Relaxed structures from a DFT study of Si2H6 adsorbed on Si-terminated C54-TiSi2(111) precovered with 4.4 CH3CH(CH3)O per nm²

They can include metastable forms and reference structures, such as a clean host or a free molecule. Learned potentials proposed many of the starting structures, and made any amorphous part.

A slab (C18H48O6Si50Ti24), relaxed in rev-vdW-DF2 with the first 30 atoms held:
146
Lattice="11.8869 0 0 -3.2621 11.4608 0 0 0 27.5" pbc="T T F"
Si 0.07 2.651 6
Si 6.014 2.651 6
Si 2.945 6.471 6
Si 8.889 6.471 6
Si -0.123 10.292 6
Si 5.82 10.292 6
Si 3.042 1.896 6.934
Si 8.986 1.896 6.934
Si -0.026 5.716 6.934
Si 5.917 5.716 6.934
Si 2.849 9.536 6.934
Si 8.792 9.536 6.934
Ti 5.072 0.384 7.256
Ti 11.016 0.384 7.256
Ti 2.004 4.204 7.256
Ti 7.947 4.204 7.256
Ti -1.065 8.024 7.256
Ti 4.879 8.024 7.256
Ti -0.968 3.448 8.19
Ti 4.975 3.448 8.19
Ti 1.907 7.269 8.19
Ti 7.85 7.269 8.19
Ti -1.162 11.089 8.19
Ti 4.782 11.089 8.19
Si 1.062 1.936 8.512
Si 7.005 1.936 8.512
Si 3.937 5.757 8.512
Si 9.88 5.757 8.512
Si 0.868 9.577 8.512
Si 6.812 9.577 8.512
Si 3.983 1.191 9.436
Si 9.926 1.191 9.436
Si 0.919 5.02 9.444
Si 6.863 5.019 9.445
Si -2.121 8.848 9.454
Si 3.823 8.848 9.454
Si 2.922 3.448 9.715
Si 8.866 3.449 9.716
Si -0.147 7.27 9.707
Si 5.797 7.269 9.707
Si 2.72 11.085 9.733
Si 8.663 11.085 9.733
Si 2.81 6.481 10.534
Si 8.755 6.482 10.536
Si -0.047 2.725 10.558
Si 5.896 2.725 10.558
Si -0.208 10.34 10.668
Si 5.736 10.341 10.668
Ti 1.967 1.194 11.053
Ti 7.911 1.195 11.053
Ti -1.105 4.997 11.068
Ti 4.839 4.996 11.068
Ti 1.809 8.789 11.089
Ti 7.752 8.789 11.089
Ti 1.92 4.211 11.936
Ti 7.865 4.21 11.938
Ti -1.137 8.056 11.901
Ti 4.808 8.056 11.901
Ti 4.926 0.329 11.997
Ti 10.869 0.328 11.998
Si -2.199 10.314 12.139
Si 3.746 10.315 12.139
Si 3.969 2.735 12.163
Si 9.913 2.735 12.164
Si 0.803 6.496 12.175
Si 6.747 6.494 12.175
Si 0.374 2.28 12.884
Si 6.318 2.281 12.886
Si 3.171 6.422 12.88
Si 9.116 6.417 12.884
Si 0.38 9.463 13.412
Si 6.324 9.463 13.415
O 0.567 11.173 13.693
O 6.512 11.173 13.696
O 1.176 3.433 13.894
O 7.126 3.424 13.901
H 3.233 1.476 14.515
H 9.181 1.478 14.515
H 0.43 5.211 14.616
H 6.422 5.215 14.625
H -1.93 11.304 14.725
H 4.011 11.315 14.724
C 3.413 0.452 14.896
C 9.357 0.454 14.898
H 1.483 7.08 14.905
H 7.437 7.08 14.904
O 0.944 9.074 14.933
O 6.89 9.073 14.934
C 6.742 4.246 15.048
C 0.79 4.255 15.039
H 10.717 3.345 15.207
H 4.759 3.379 15.162
H 8.797 4.887 15.322
H 2.831 4.961 15.268
H 5.463 0.823 15.444
H 11.408 0.813 15.452
C -1.137 11.367 15.483
C 4.805 11.372 15.482
C 1.197 7.861 15.636
C 7.145 7.859 15.635
H -0.862 7.184 15.676
H 5.088 7.171 15.666
C -0.317 3.613 15.847
C 5.597 3.637 15.826
C 4.539 0.464 15.911
C 10.479 0.464 15.916
C 7.991 4.405 15.895
C 2.051 4.456 15.858
H -0.988 10.372 15.926
H 4.95 10.376 15.922
H 3.218 8.529 15.977
H 9.161 8.534 15.988
H 8.34 3.414 16.229
H 2.437 3.476 16.18
H 1.788 0.589 16.28
H 7.732 0.593 16.28
H 1.449 10.917 16.305
H 7.38 10.918 16.318
H 0.048 2.714 16.362
H 5.924 2.739 16.367
C -0.056 7.429 16.384
C 5.891 7.42 16.377
H -0.673 4.324 16.609
H 5.233 4.37 16.562
C 2.377 8.129 16.56
C 8.319 8.128 16.566
H 4.278 1.139 16.74
H 10.22 1.147 16.741
H 7.779 5.013 16.787
H 1.84 5.059 16.753
H 0.142 6.549 17.013
H 6.093 6.54 17.006
H -0.399 8.244 17.041
H 5.541 8.231 17.035
H 2.707 7.209 17.064
H 8.65 7.205 17.066
H 2.1 8.867 17.33
H 8.036 8.86 17.338
H 2.47 2.003 18.304
H 3.942 5.468 18.432
H 0.938 3.629 19.245
Si 2.251 2.943 19.443
H 5.313 3.834 19.583
Si 3.984 4.518 19.583
H 2.189 2.148 20.705
H 3.852 5.303 20.846

A slab (C18H48O6Si50Ti24), relaxed in rev-vdW-DF2 with the first 30 atoms held:
146
Lattice="11.8869 0 0 -3.2621 11.4608 0 0 0 27.5" pbc="T T F"
Si 0.07 2.651 6
Si 6.014 2.651 6
Si 2.945 6.471 6
Si 8.889 6.471 6
Si -0.123 10.292 6
Si 5.82 10.292 6
Si 3.042 1.896 6.934
Si 8.986 1.896 6.934
Si -0.026 5.716 6.934
Si 5.917 5.716 6.934
Si 2.849 9.536 6.934
Si 8.792 9.536 6.934
Ti 5.072 0.384 7.256
Ti 11.016 0.384 7.256
Ti 2.004 4.204 7.256
Ti 7.947 4.204 7.256
Ti -1.065 8.024 7.256
Ti 4.879 8.024 7.256
Ti -0.968 3.448 8.19
Ti 4.975 3.448 8.19
Ti 1.907 7.269 8.19
Ti 7.85 7.269 8.19
Ti -1.162 11.089 8.19
Ti 4.782 11.089 8.19
Si 1.062 1.936 8.512
Si 7.005 1.936 8.512
Si 3.937 5.757 8.512
Si 9.88 5.757 8.512
Si 0.868 9.577 8.512
Si 6.812 9.577 8.512
Si 3.993 1.202 9.446
Si 9.921 1.18 9.448
Si 0.915 5.026 9.443
Si -2.119 8.856 9.449
Si 3.824 8.852 9.449
Si 6.854 5.017 9.451
Si 8.873 3.441 9.706
Si 2.919 3.452 9.712
Si -0.145 7.275 9.703
Si 5.801 7.272 9.707
Si 2.736 11.084 9.746
Si 8.663 11.084 9.739
Si 5.878 2.7 10.545
Si 2.82 6.469 10.538
Si 8.753 6.496 10.525
Si -0.063 2.721 10.555
Si -0.185 10.36 10.685
Si 5.732 10.359 10.696
Ti 1.953 1.197 11.054
Ti 7.903 1.217 11.114
Ti -1.099 5.003 11.078
Ti 4.859 4.979 11.123
Ti 1.821 8.78 11.093
Ti 7.76 8.794 11.09
Ti 1.906 4.218 11.937
Ti 7.841 4.225 11.867
Ti -1.155 8.063 11.874
Ti 4.785 8.07 11.874
Ti 10.89 0.329 12.003
Ti 4.973 0.376 11.977
Si 3.955 2.699 12.165
Si 9.878 2.744 12.206
Si 0.78 6.505 12.184
Si 6.718 6.505 12.2
Si -2.155 10.336 12.186
Si 3.786 10.361 12.215
Si 0.343 2.325 12.882
Si 9.056 6.431 12.88
Si 3.116 6.475 12.895
Si 6.249 2.533 13.054
Si 6.173 9.427 13.481
Si 0.231 9.474 13.464
O 6.742 11.03 13.787
O 0.83 11.066 13.763
O 1.238 3.44 13.862
H 10.042 1.362 14.745
O 6.297 2.549 14.747
H 8.586 3.979 14.729
H 1.921 0.855 14.806
H 4.309 1.37 14.751
H 0.766 5.19 14.825
H 5.754 6.892 14.836
H 7.742 0.557 14.933
H -0.352 7.005 14.909
C 4.008 0.356 15.045
O 0.444 8.92 15.021
O 6.425 8.85 15.027
C 9.884 0.318 15.063
C 1.038 4.161 15.116
H 3.158 4.597 15.211
H 6.188 4.58 15.151
H 10.86 3.55 15.348
C 2.581 0.378 15.545
H 3.823 8.339 15.51
H -2.191 8.569 15.508
H -3.187 11.409 15.503
C 8.494 0.183 15.639
C 6.619 3.662 15.6
C 5.888 7.66 15.626
H 2.694 11.051 15.571
C 8.127 3.826 15.72
C -0.165 7.794 15.666
C 2.372 4.151 15.841
H -1.045 10.826 15.755
C -0.087 3.537 15.918
H 5.011 10.605 15.91
C 7.73 11.363 16.012
H 2.662 3.118 16.078
H 7.844 6.907 16.141
C 1.743 11.29 16.062
H 0.157 2.5 16.193
H 8.573 2.928 16.171
H 1.771 7.015 16.237
H 8.38 4.695 16.346
C 4.533 7.949 16.257
C -1.497 8.2 16.278
H 7.572 10.342 16.38
H 2.533 0.952 16.484
H 8.421 0.79 16.554
C 6.906 7.177 16.642
H 1.374 10.393 16.57
H 4.113 7.02 16.674
C 0.819 7.29 16.71
H 5.198 0.618 16.804
H -0.242 4.112 16.844
H 2.305 4.721 16.779
H -1.96 7.332 16.769
H 11.014 0.592 16.871
H 4.888 3.267 16.853
C 5.974 3.403 16.955
H -1.352 8.984 17.04
H 4.629 8.68 17.076
H 6.526 6.3 17.185
H 0.411 6.414 17.237
H 6.4 2.492 17.406
H 7.117 7.972 17.376
H 1.019 8.077 17.454
H 6.157 4.24 17.645
H 9.92 5.511 18.23
H 9.199 1.871 18.5
H -0.469 2.407 19.311
Si 9.431 4.894 19.499
Si 9.957 2.61 19.552
H 7.953 5.094 19.584
H 10.078 5.599 20.645
H 9.608 2.03 20.883

A slab (C18H48O6Si50Ti24), relaxed in rev-vdW-DF2 with the first 30 atoms held:
146
Lattice="11.8869 0 0 -3.2621 11.4608 0 0 0 27.5" pbc="T T F"
Si 0.07 2.651 6
Si 6.014 2.651 6
Si 2.945 6.471 6
Si 8.889 6.471 6
Si -0.123 10.292 6
Si 5.82 10.292 6
Si 3.042 1.896 6.934
Si 8.986 1.896 6.934
Si -0.026 5.716 6.934
Si 5.917 5.716 6.934
Si 2.849 9.536 6.934
Si 8.792 9.536 6.934
Ti 5.072 0.384 7.256
Ti 11.016 0.384 7.256
Ti 2.004 4.204 7.256
Ti 7.947 4.204 7.256
Ti -1.065 8.024 7.256
Ti 4.879 8.024 7.256
Ti -0.968 3.448 8.19
Ti 4.975 3.448 8.19
Ti 1.907 7.269 8.19
Ti 7.85 7.269 8.19
Ti -1.162 11.089 8.19
Ti 4.782 11.089 8.19
Si 1.062 1.936 8.512
Si 7.005 1.936 8.512
Si 3.937 5.757 8.512
Si 9.88 5.757 8.512
Si 0.868 9.577 8.512
Si 6.812 9.577 8.512
Si 3.971 1.195 9.444
Si 9.927 1.194 9.437
Si 0.972 5.017 9.424
Si 6.863 5.003 9.449
Si 3.758 8.862 9.412
Si -2.13 8.858 9.475
Si 5.739 7.303 9.641
Si 2.927 3.434 9.732
Si 8.859 3.44 9.733
Si -0.144 7.244 9.678
Si 2.706 11.126 9.73
Si 8.685 11.09 9.748
Si -0.028 2.697 10.523
Si 5.688 10.325 10.506
Si 5.917 2.694 10.635
Si 2.83 6.535 10.59
Si 8.813 6.55 10.636
Si -0.213 10.349 10.69
Ti -1.05 4.953 10.981
Ti 4.772 4.963 11.037
Ti 1.766 8.787 11.027
Ti 1.961 1.192 11.091
Ti 7.949 1.161 11.124
Ti 7.725 8.842 11.199
Si 6.662 6.408 11.864
Ti -1.081 8.033 11.865
Ti 4.75 8.018 11.912
Ti 4.915 0.355 11.986
Ti 10.983 0.403 11.985
Ti 1.985 4.243 11.963
Ti 7.837 4.198 11.974
Si 0.898 6.474 12.14
Si 3.652 10.346 12.135
Si 4.029 2.684 12.227
Si 9.89 2.725 12.183
Si -2.146 10.341 12.198
Si 5.874 10.213 12.835
Si 0.335 2.435 12.868
Si 9.585 6.09 12.87
H 3.356 7.652 13.117
H 8.065 8.619 13.123
Si 6.543 2.07 13.195
Si 3.417 6.055 13.238
H 6.645 3.663 13.314
Si -0.002 9.413 13.62
Si 6.738 7.959 13.702
O 0.828 10.897 13.84
O 6.894 11.078 13.914
O 1.111 3.503 13.952
Si 7.484 5.71 14.201
H 10.464 4.47 14.589
H 2.076 1.016 14.73
H 6.113 5.366 14.727
H 4.497 1.196 14.767
O 6.882 1.752 14.831
H 9.377 1.25 14.911
H 0.921 5.287 14.936
O 3.455 5.908 14.913
H 3.716 8.736 14.89
C 4.054 0.247 15.093
H -1.075 7.114 15.081
H 6.791 8.527 15.095
C 9.826 0.277 15.181
C 0.674 4.236 15.155
O -0.044 8.914 15.211
H -0.021 0.98 15.323
H 4.96 3.582 15.309
H 9.192 9.007 15.322
H 7.507 3.632 15.402
C -0.812 4.089 15.419
H 4.627 10.811 15.392
C 2.631 0.501 15.526
H 8.304 5.75 15.482
H 10.801 3.038 15.589
C 6.932 2.791 15.831
H 5.078 6.869 15.756
C -0.89 7.919 15.819
H 2.28 8.143 15.757
C 3.377 8.205 15.79
H 2.665 10.893 15.771
H -1.148 11.033 15.791
C 11.123 0.457 15.939
C 3.984 6.817 15.908
C 5.57 10.892 15.947
H 2.566 3.747 16.076
H 5.98 9.889 16.125
C 5.539 3.279 16.195
C -2.221 8.546 16.201
H 8.272 10.94 16.224
C 1.669 11.107 16.172
C 1.498 3.738 16.326
H -1.075 4.657 16.325
H 2.647 1.15 16.414
H 1.189 2.722 16.606
H 8.98 7.778 16.589
H 1.233 10.194 16.59
H 4.981 2.505 16.742
H 0.758 6.835 16.725
H 3.661 8.807 16.667
H 5.632 4.159 16.846
H 10.95 1.041 16.857
H 8.727 2.105 16.867
H 5.35 11.347 16.92
H 5.05 0.385 16.978
C -0.161 7.354 17.027
H -2.075 9.314 16.977
C 7.676 2.339 17.079
H 1.337 4.395 17.193
C 3.715 6.248 17.297
H 4.01 5.197 17.371
H 7.194 1.463 17.536
H 2.649 6.328 17.555
H -0.807 6.64 17.558
H 0.108 8.161 17.727
H 7.66 3.161 17.812
H 4.286 6.825 18.041

A slab (C18H48O6Si50Ti24), relaxed in rev-vdW-DF2 with the first 30 atoms held:
146
Lattice="11.8869 0 0 -3.2621 11.4608 0 0 0 27.5" pbc="T T F"
Si 0.07 2.651 6
Si 6.014 2.651 6
Si 2.945 6.471 6
Si 8.889 6.471 6
Si -0.123 10.292 6
Si 5.82 10.292 6
Si 3.042 1.896 6.934
Si 8.986 1.896 6.934
Si -0.026 5.716 6.934
Si 5.917 5.716 6.934
Si 2.849 9.536 6.934
Si 8.792 9.536 6.934
Ti 5.072 0.384 7.256
Ti 11.016 0.384 7.256
Ti 2.004 4.204 7.256
Ti 7.947 4.204 7.256
Ti -1.065 8.024 7.256
Ti 4.879 8.024 7.256
Ti -0.968 3.448 8.19
Ti 4.975 3.448 8.19
Ti 1.907 7.269 8.19
Ti 7.85 7.269 8.19
Ti -1.162 11.089 8.19
Ti 4.782 11.089 8.19
Si 1.062 1.936 8.512
Si 7.005 1.936 8.512
Si 3.937 5.757 8.512
Si 9.88 5.757 8.512
Si 0.868 9.577 8.512
Si 6.812 9.577 8.512
Si 3.994 1.2 9.447
Si 9.922 1.181 9.448
Si 0.915 5.025 9.444
Si -2.119 8.858 9.448
Si 3.825 8.853 9.447
Si 6.854 5.016 9.453
Si 8.874 3.44 9.706
Si 2.92 3.451 9.713
Si -0.147 7.275 9.699
Si 5.8 7.273 9.704
Si 2.734 11.086 9.746
Si 8.66 11.085 9.736
Si 5.877 2.701 10.545
Si 2.821 6.468 10.534
Si 8.751 6.496 10.521
Si -0.064 2.722 10.555
Si -0.185 10.358 10.693
Si 5.731 10.36 10.703
Ti 1.954 1.196 11.056
Ti 7.902 1.219 11.114
Ti -1.101 5.004 11.077
Ti 4.86 4.98 11.126
Ti 1.821 8.774 11.083
Ti 7.755 8.79 11.081
Ti 1.908 4.217 11.937
Ti 7.844 4.228 11.864
Ti -1.149 8.067 11.87
Ti 4.791 8.073 11.871
Ti 10.885 0.33 11.997
Ti 4.97 0.371 11.976
Si 3.962 2.698 12.176
Si 9.881 2.745 12.212
Si 0.782 6.506 12.186
Si 6.718 6.508 12.211
Si -2.169 10.336 12.178
Si 3.778 10.364 12.216
Si 0.353 2.312 12.878
Si 9.057 6.441 12.873
Si 3.116 6.481 12.887
Si 6.269 2.516 13.046
Si 6.09 9.432 13.524
Si 0.135 9.456 13.518
O 0.819 11.016 13.768
O 6.747 11.003 13.796
O 1.226 3.443 13.86
H 4.459 1.304 14.736
O 6.379 2.539 14.737
H 10.326 1.292 14.768
H 8.582 4.094 14.805
H 0.704 5.198 14.791
H 5.601 6.918 14.908
H -0.432 6.985 14.934
H 2.062 0.866 14.999
C 4.145 0.301 15.055
C 10.083 0.268 15.091
C 0.995 4.179 15.099
H 6.141 4.567 15.111
O 0.281 8.929 15.092
O 6.279 8.875 15.083
H 7.972 0.752 15.172
H 3.107 4.65 15.201
H 10.831 3.524 15.318
H -3.027 11.066 15.306
H 3.644 8.404 15.397
H 2.866 10.982 15.365
H -2.36 8.449 15.469
C 6.598 3.677 15.589
C 2.777 0.399 15.693
C 5.686 7.709 15.68
C -0.308 7.773 15.705
C 8.745 0.289 15.798
C 8.09 3.92 15.776
C 2.322 4.208 15.835
C -0.123 3.542 15.899
C 7.962 11.179 15.927
H -0.86 10.876 16
C 1.961 11.184 15.954
H 2.624 3.184 16.099
H 5.173 10.742 16.098
H 0.144 2.515 16.191
C 4.296 8.037 16.204
H 8.56 3.047 16.252
H 1.631 7.058 16.347
C -1.677 8.119 16.267
H 8.266 4.801 16.411
H 7.601 6.983 16.371
H 7.706 10.204 16.357
H 1.635 10.255 16.436
H 2.85 1.028 16.594
H 3.841 7.128 16.627
H 11.453 0.42 16.745
H 5.482 0.466 16.721
H 8.845 0.896 16.713
H 9.772 7.23 16.747
H 4.831 3.207 16.761
H -0.304 4.122 16.818
H 2.239 4.802 16.756
C 0.653 7.299 16.784
C 6.621 7.25 16.786
C 5.903 3.394 16.915
H 4.346 8.797 17
H -1.599 8.914 17.025
H 0.257 6.405 17.291
H 6.202 6.376 17.304
H 6.348 2.506 17.391
H 0.796 8.088 17.54
H 6.759 8.055 17.525
H 6.016 4.244 17.605
H 3.66 5.747 18.59
H 3.375 2.062 18.771
H 1.18 3.072 18.98
Si 2.522 2.941 19.625
Si 3.515 5.048 19.901
H 4.871 4.903 20.512
H 2.674 5.895 20.798
H 2.346 2.284 20.955

A slab (C18H48O6Si50Ti24), relaxed in rev-vdW-DF2 with the first 30 atoms held:
146
Lattice="11.8869 0 0 -3.2621 11.4608 0 0 0 27.5" pbc="T T F"
Si 0.07 2.651 6
Si 6.014 2.651 6
Si 2.945 6.471 6
Si 8.889 6.471 6
Si -0.123 10.292 6
Si 5.82 10.292 6
Si 3.042 1.896 6.934
Si 8.986 1.896 6.934
Si -0.026 5.716 6.934
Si 5.917 5.716 6.934
Si 2.849 9.536 6.934
Si 8.792 9.536 6.934
Ti 5.072 0.384 7.256
Ti 11.016 0.384 7.256
Ti 2.004 4.204 7.256
Ti 7.947 4.204 7.256
Ti -1.065 8.024 7.256
Ti 4.879 8.024 7.256
Ti -0.968 3.448 8.19
Ti 4.975 3.448 8.19
Ti 1.907 7.269 8.19
Ti 7.85 7.269 8.19
Ti -1.162 11.089 8.19
Ti 4.782 11.089 8.19
Si 1.062 1.936 8.512
Si 7.005 1.936 8.512
Si 3.937 5.757 8.512
Si 9.88 5.757 8.512
Si 0.868 9.577 8.512
Si 6.812 9.577 8.512
Si 3.969 1.19 9.449
Si 9.926 1.193 9.439
Si 0.976 5.019 9.427
Si 6.866 5.001 9.446
Si 3.763 8.862 9.411
Si -2.132 8.859 9.472
Si 5.744 7.299 9.639
Si 2.925 3.431 9.732
Si 8.861 3.44 9.733
Si -0.145 7.243 9.677
Si 2.706 11.125 9.736
Si 8.683 11.094 9.749
Si -0.031 2.695 10.523
Si 5.678 10.323 10.496
Si 5.917 2.685 10.633
Si 2.841 6.545 10.597
Si 8.808 6.547 10.64
Si -0.222 10.343 10.7
Ti -1.044 4.953 10.985
Ti 4.776 4.955 11.023
Ti 1.767 8.792 11.008
Ti 1.955 1.193 11.099
Ti 7.951 1.161 11.135
Ti 7.719 8.844 11.191
Si 6.649 6.399 11.868
Ti -1.087 8.023 11.865
Ti 4.758 8.036 11.9
Ti 4.902 0.343 11.988
Ti 10.984 0.414 11.992
Ti 7.831 4.189 11.967
Ti 2 4.252 11.97
Si 0.92 6.492 12.142
Si 4.028 2.673 12.223
Si 9.893 2.736 12.193
Si -2.165 10.339 12.193
Si 3.64 10.343 12.159
Si 5.879 10.229 12.822
Si 0.331 2.473 12.877
Si 9.597 6.069 12.869
H 8.078 8.619 13.111
Si 6.533 2.066 13.204
Si 3.494 6.031 13.211
H 3.428 7.635 13.178
H 6.617 3.657 13.299
Si 6.749 7.961 13.679
Si -0.142 9.399 13.683
O 0.764 10.84 13.852
O 6.884 11.064 13.941
O 1.13 3.534 13.963
Si 7.533 5.734 14.21
H 10.483 4.463 14.599
H 6.182 5.324 14.714
H 2.163 1.135 14.758
H 4.599 1.095 14.761
O 6.856 1.752 14.844
H 9.212 1.192 14.884
H 0.912 5.37 14.851
O 3.761 5.899 14.871
C 4.076 0.194 15.098
C 0.705 4.323 15.136
H -1.491 7.271 15.141
H 4.499 7.825 15.118
H 6.733 8.539 15.061
C 9.733 0.267 15.184
H -0.156 1.09 15.343
H 4.869 3.533 15.309
O -0.297 8.968 15.285
H 8.978 9.346 15.304
C -0.77 4.157 15.443
H 2 7.839 15.409
H 4.643 10.571 15.354
H 7.387 3.651 15.458
H 8.337 5.792 15.503
C 2.688 0.587 15.554
H 10.873 3.115 15.691
C 4.002 7.042 15.725
H 2.6 10.626 15.718
C 6.843 2.779 15.861
C -1.258 8.066 15.875
H -1.167 11.177 15.855
C 10.99 0.575 15.972
H 2.64 3.981 16.044
C 5.529 10.821 15.957
C 5.419 3.193 16.2
C 2.678 7.573 16.232
C 9.36 8.832 16.198
H 6.042 9.894 16.249
C 1.658 10.978 16.159
C 1.578 3.919 16.31
H -1.032 4.782 16.309
H 2.783 1.255 16.423
H 8.179 11.112 16.351
H 1.332 2.899 16.637
H 5.875 6.283 16.557
H 8.581 8.144 16.559
H 1.133 10.137 16.621
H 4.873 2.359 16.665
H 10.752 1.217 16.834
H 5.173 0.253 16.937
H 8.641 2.116 16.9
H 5.433 4.025 16.915
C 4.906 6.672 16.893
H 0.193 6.808 16.899
H 2.196 6.805 16.853
H 2.83 8.467 16.855
H 5.182 11.324 16.867
H -2.326 9.578 16.985
C 7.587 2.331 17.111
C -0.66 7.453 17.131
H 1.391 4.6 17.155
H 4.418 5.918 17.53
H 5.085 7.569 17.506
H 7.118 1.444 17.562
H -1.425 6.848 17.642
H 7.554 3.147 17.849
H -0.325 8.242 17.823

A slab (C18H48O6Si50Ti24), relaxed in rev-vdW-DF2 with the first 30 atoms held:
146
Lattice="11.8869 0 0 -3.2621 11.4608 0 0 0 27.5" pbc="T T F"
Si 0.07 2.651 6
Si 6.014 2.651 6
Si 2.945 6.471 6
Si 8.889 6.471 6
Si -0.123 10.292 6
Si 5.82 10.292 6
Si 3.042 1.896 6.934
Si 8.986 1.896 6.934
Si -0.026 5.716 6.934
Si 5.917 5.716 6.934
Si 2.848 9.536 6.934
Si 8.792 9.536 6.934
Ti 5.072 0.384 7.256
Ti 11.016 0.384 7.256
Ti 2.004 4.204 7.256
Ti 7.947 4.204 7.256
Ti -1.065 8.024 7.256
Ti 4.878 8.024 7.256
Ti -0.968 3.448 8.19
Ti 4.975 3.448 8.19
Ti 1.907 7.269 8.19
Ti 7.85 7.269 8.19
Ti -1.162 11.089 8.19
Ti 4.782 11.089 8.19
Si 1.062 1.936 8.512
Si 7.005 1.936 8.512
Si 3.937 5.757 8.512
Si 9.88 5.757 8.512
Si 0.868 9.577 8.512
Si 6.812 9.577 8.512
Si 3.994 1.2 9.447
Si 9.922 1.181 9.448
Si 0.915 5.024 9.444
Si -2.119 8.857 9.448
Si 3.825 8.852 9.448
Si 6.854 5.016 9.452
Si 8.874 3.44 9.706
Si 2.92 3.451 9.713
Si -0.146 7.274 9.7
Si 5.8 7.272 9.705
Si 2.735 11.085 9.746
Si 8.661 11.085 9.738
Si 5.878 2.701 10.546
Si 2.82 6.467 10.535
Si 8.751 6.495 10.523
Si -0.063 2.721 10.556
Si -0.185 10.357 10.691
Si 5.731 10.36 10.7
Ti 1.954 1.196 11.055
Ti 7.903 1.218 11.113
Ti -1.101 5.003 11.076
Ti 4.859 4.979 11.124
Ti 1.821 8.774 11.085
Ti 7.756 8.791 11.084
Ti 1.908 4.216 11.936
Ti 7.843 4.226 11.865
Ti -1.151 8.065 11.871
Ti 4.788 8.071 11.871
Ti 10.887 0.329 12
Ti 4.971 0.371 11.977
Si 3.963 2.698 12.174
Si 9.881 2.745 12.209
Si 0.78 6.504 12.186
Si 6.718 6.506 12.205
Si -2.166 10.335 12.181
Si 3.782 10.362 12.217
Si 0.351 2.313 12.88
Si 9.057 6.437 12.877
Si 3.115 6.479 12.889
Si 6.268 2.516 13.049
Si 6.126 9.429 13.504
Si 0.167 9.455 13.501
O 0.825 11.025 13.765
O 6.742 11.015 13.794
O 1.236 3.438 13.858
H 4.416 1.318 14.744
O 6.367 2.531 14.741
H 10.229 1.316 14.774
H 8.611 4.035 14.785
H 0.743 5.188 14.812
H 2.02 0.859 14.937
H 5.655 6.906 14.864
H -0.402 6.984 14.927
C 4.105 0.311 15.054
C 10.019 0.281 15.089
H 7.892 0.688 15.125
C 1.029 4.164 15.107
H 6.186 4.561 15.134
O 0.342 8.917 15.068
O 6.346 8.857 15.054
H 3.146 4.618 15.184
H 10.862 3.525 15.346
H 2.809 10.978 15.429
H -3.071 11.168 15.358
H 3.726 8.393 15.453
H -2.289 8.48 15.526
C 2.715 0.385 15.645
C 6.631 3.656 15.598
C 5.772 7.681 15.648
C -0.242 7.768 15.695
C 8.665 0.24 15.762
C 8.13 3.862 15.762
C 2.366 4.176 15.825
C -0.085 3.53 15.916
H -0.922 10.851 15.915
H 5.123 10.677 16.034
C 1.895 11.208 15.991
C 7.897 11.234 15.953
H 2.665 3.148 16.076
H 0.176 2.498 16.195
H 8.587 2.974 16.221
H 7.703 6.922 16.246
C 4.402 8 16.227
H 1.707 7.026 16.273
C -1.589 8.132 16.3
H 8.338 4.732 16.404
H 7.672 10.243 16.363
H 1.548 10.298 16.493
H 2.747 0.991 16.564
H 3.955 7.083 16.641
H 5.408 0.51 16.742
H 8.716 0.831 16.692
C 6.746 7.197 16.707
C 0.747 7.278 16.742
H 11.33 0.474 16.785
H 4.874 3.219 16.795
H -0.249 4.103 16.842
H 2.299 4.763 16.752
H -2.028 7.249 16.789
C 5.952 3.38 16.933
H 4.481 8.738 17.043
H -1.473 8.921 17.061
H 6.338 6.322 17.233
H 0.355 6.388 17.259
H 6.384 2.48 17.396
H 6.929 7.992 17.448
H 0.925 8.063 17.494
H 6.095 4.222 17.627
H 3.734 5.661 18.594
H 3.458 1.961 18.741
H 1.268 2.977 18.97
Si 2.613 2.838 19.606
Si 3.614 4.939 19.895
H 4.98 4.782 20.477
H 2.791 5.771 20.823
H 2.442 2.172 20.932
